Relaxed point defects in AgAlTeS (Cc)

Each is one defect in a periodic cell, named by the atoms that it adds and removes. Nearby atoms may have rearranged, and its site needn't be the most stable one. Unless it was free, the lattice is the bulk crystal's, which may come from another functional.

Be in place of one Al atom (Ag12Al11BeS12Te12, charge +1), loosely relaxed in r2SCAN+rVV10:
48
Lattice="4.005 8.5352 -5.5543 -4.005 8.5352 5.5543 8.7496 -4.2676 5.5734" pbc="T T T"
Te 4.427 7.285 -4.243
Be 2.315 12.001 -3.168
Al 6.569 7.598 -2.765
S 6.297 9.452 -1.47
S 2.143 5.1 -1.373
Te 6.643 5.434 -1.362
Te 2.321 10.284 -1.273
S 2.288 12.833 -1.176
Al 0.291 5.14 -0.053
Al 8.866 5.296 -0.005
Ag 4.244 5.542 0.018
Ag -0.044 1.25 0.08
Al 4.642 9.595 0.054
Al 0.353 13.505 0.053
Te 0.508 7.347 1.32
S 4.357 7.738 1.317
Te 4.629 3.129 1.386
S 0.051 3.416 1.365
S 8.634 3.533 1.423
Te 8.941 7.48 1.356
S 0.114 11.787 1.492
Te 4.707 11.668 1.568
Ag 10.663 2.501 2.363
Ag 2.168 3.055 2.694
Ag 6.505 7.282 2.655
Ag 6.471 -1.246 2.784
Al 6.811 3.391 2.774
Al 2.634 7.669 2.801
Al -1.704 11.813 2.846
Ag 2.23 11.535 2.878
Al 6.947 11.894 2.864
Te 6.874 1.19 4.13
S 6.586 5.199 4.126
Te 2.624 5.426 4.104
Te 6.99 9.624 4.155
S 6.681 13.7 4.195
S 2.474 9.406 4.25
Te -1.617 9.671 4.296
Ag 4.413 1.242 5.449
Al 4.79 5.22 5.52
Ag 8.624 5.412 5.59
Al 0.643 9.45 5.59
Ag 0.354 5.472 5.672
Ag 4.647 9.866 5.68
S 4.603 3.384 6.862
Te 4.883 7.382 6.961
S 0.361 7.65 6.953
Ag 6.828 3.621 7.86

Be in place of one Al atom (Ag24Al23BeS24Te24, charge -1), relaxed in r2SCAN+rVV10:
96
Lattice="0.4931 -8.5352 11.1214 0.4931 8.5352 11.1214 -13.0012 0 -5.5798" pbc="T T T"
Al -10.421 -0.916 -2.815
S -10.608 0.856 -1.407
Al -12.477 0.929 -0.088
Al -3.893 0.975 0.028
Ag -8.497 1.267 -0.024
Te -12.354 3.127 1.323
Te -8.117 -1.149 1.367
S -4.107 -0.864 1.382
S -12.619 -0.849 1.352
S -8.344 3.398 1.377
Ag -6.182 2.97 2.72
Al -10.17 3.33 2.731
Al -10.183 -5.201 2.762
Ag -10.526 -1.304 2.771
Ag -1.997 -1.198 2.844
Al -5.907 -0.924 2.756
Te -5.871 -3.133 4.141
Te -10.106 1.129 4.123
Te -1.589 1.265 4.051
S -10.393 -3.432 4.176
S -1.869 -3.406 4.155
S -6.108 0.848 4.166
S -10.358 5.108 4.151
Al -3.672 -3.349 5.541
Al -7.915 0.908 5.531
Ag -12.502 1.26 5.543
Ag -3.931 1.269 5.494
Al -3.612 5.146 5.48
Al -12.168 5.19 5.524
Ag -8.248 5.539 5.548
Al -12.206 -3.4 5.58
Ag -8.272 -3.014 5.558
Ag 0.242 -2.991 5.559
Te -7.885 -5.424 6.942
S -3.868 -5.139 6.938
Te -12.119 -1.152 6.912
Te -3.613 -1.14 6.908
S -8.116 -0.871 6.941
Te -7.86 3.113 6.918
S -12.369 3.402 6.926
S -3.857 3.394 6.932
Te -12.12 7.392 6.906
S -8.11 7.673 6.941
Ag -10.347 -5.555 8.286
Al -5.674 -5.208 8.324
Ag -5.997 -1.297 8.334
Al -9.931 -0.942 8.312
Al -1.416 -0.943 8.314
Ag -10.257 2.973 8.325
Ag -1.74 2.975 8.326
Al -5.655 3.339 8.306
Ag -5.982 7.26 8.332
Ag -1.764 -5.553 8.365
S -1.609 -7.696 9.733
Te -5.591 -7.402 9.71
S -5.856 -3.424 9.727
Te -9.873 -3.144 9.693
Te -1.376 -3.13 9.717
S -10.116 0.845 9.721
S -1.614 0.844 9.722
Te -5.612 1.135 9.693
S -5.867 5.115 9.722
Te -9.866 5.404 9.684
Te -1.363 5.397 9.699
Al -7.674 -3.358 11.088
Al -11.933 0.913 11.087
Al -3.418 0.902 11.101
Ag -8.001 1.266 11.117
Al -7.677 5.188 11.096
Ag -3.756 5.55 11.121
Ag 0.482 -7.207 11.171
Ag -3.757 -3.089 11.186
Te -7.614 -1.155 12.481
S -12.127 -0.878 12.477
S -3.611 -0.878 12.5
Te -11.88 3.12 12.471
Te -3.365 3.116 12.477
S -7.879 3.405 12.503
Te -3.245 -5.425 12.572
S 0.522 -5.118 12.578
Be -1.142 -5.152 13.883
Ag -1.509 -1.356 13.938
Ag -10.02 -1.291 13.881
Al -5.414 -0.945 13.879
Ag -5.76 2.984 13.897
Al -1.174 3.338 13.886
S -1.365 -3.524 15.214
Te -1.119 1.121 15.25
Te -5.367 -3.141 15.262
S -5.622 0.846 15.28
Te -9.637 1.126 15.262
Ag 0.668 -2.998 16.623
Al -7.432 0.921 16.655
Ag -3.507 1.251 16.683
Te -3.107 -1.186 18.015
Al -0.935 -0.928 19.44

Be in place of one Al atom (Ag24Al23BeS24Te24, atomic moments summing to 0.7 μB), relaxed in r2SCAN+rVV10:
96
Lattice="0.4931 -8.5352 11.1214 0.4931 8.5352 11.1214 -13.0012 0 -5.5798" pbc="T T T"
Al -10.414 -0.917 -2.806
S -10.613 0.861 -1.404
Al -12.463 0.918 -0.066
Al -3.903 0.956 0.021
Ag -8.505 1.269 -0.012
Te -12.378 3.126 1.33
Te -8.127 -1.151 1.361
S -12.632 -0.862 1.364
S -4.107 -0.86 1.398
S -8.357 3.403 1.389
Ag -6.181 2.985 2.708
Al -10.186 3.338 2.742
Al -10.191 -5.198 2.764
Ag -10.528 -1.304 2.772
Al -5.924 -0.934 2.755
Ag -1.993 -1.183 2.854
S -1.871 -3.399 4.146
Te -5.878 -3.137 4.141
S -6.112 0.857 4.149
Te -10.114 1.131 4.118
Te -1.59 1.264 4.056
S -10.402 -3.428 4.178
S -10.374 5.119 4.163
Al -3.675 -3.351 5.533
Al -7.923 0.916 5.529
Ag -3.942 1.246 5.5
Ag -12.501 1.268 5.547
Al -3.614 5.142 5.488
Al -12.188 5.189 5.533
Ag -8.25 5.53 5.547
Al -12.198 -3.396 5.595
Ag -8.28 -3.01 5.553
Ag 0.237 -2.993 5.558
Te -7.887 -5.427 6.936
S -3.866 -5.137 6.937
Te -12.129 -1.147 6.916
Te -3.62 -1.142 6.915
S -8.118 -0.869 6.935
Te -7.865 3.115 6.922
S -12.373 3.405 6.932
S -3.854 3.375 6.922
Te -12.13 7.416 6.912
S -8.112 7.663 6.937
Ag -1.761 -5.562 8.349
Ag -10.335 -5.542 8.292
Al -5.675 -5.204 8.318
Ag -6.01 -1.285 8.341
Al -9.932 -0.932 8.309
Al -1.428 -0.94 8.328
Ag -10.263 2.974 8.327
Ag -1.754 2.978 8.346
Al -5.656 3.335 8.307
Ag -5.992 7.262 8.342
S -1.617 -7.693 9.734
Te -5.602 -7.395 9.716
S -5.858 -3.421 9.729
Te -9.882 -3.138 9.694
Te -1.376 -3.149 9.719
S -1.613 0.845 9.729
S -10.114 0.85 9.721
Te -5.617 1.135 9.699
S -5.865 5.114 9.721
Te -9.873 5.403 9.683
Te -1.377 5.404 9.703
Ag 0.48 -7.196 11.15
Al -7.681 -3.358 11.09
Al -11.933 0.913 11.083
Al -3.421 0.908 11.102
Ag -8.005 1.272 11.119
Al -7.68 5.183 11.093
Ag -3.763 5.55 11.128
Ag -3.758 -3.082 11.162
Te -7.622 -1.154 12.476
S -12.127 -0.876 12.478
S -3.608 -0.883 12.494
Te -11.882 3.121 12.462
Te -3.375 3.119 12.478
S -7.887 3.406 12.507
Te -3.239 -5.414 12.565
S 0.525 -5.128 12.581
Be -1.124 -5.135 13.888
Ag -10.023 -1.286 13.885
Al -5.419 -0.942 13.866
Ag -5.769 2.979 13.894
Al -1.182 3.335 13.884
Ag -1.509 -1.347 13.952
S -1.366 -3.526 15.222
Te -5.37 -3.145 15.256
S -5.625 0.84 15.277
Te -9.639 1.123 15.259
Te -1.128 1.125 15.257
Ag 0.664 -2.995 16.634
Al -7.433 0.914 16.654
Ag -3.517 1.254 16.685
Te -3.121 -1.187 18.016
Al -0.939 -0.927 19.434
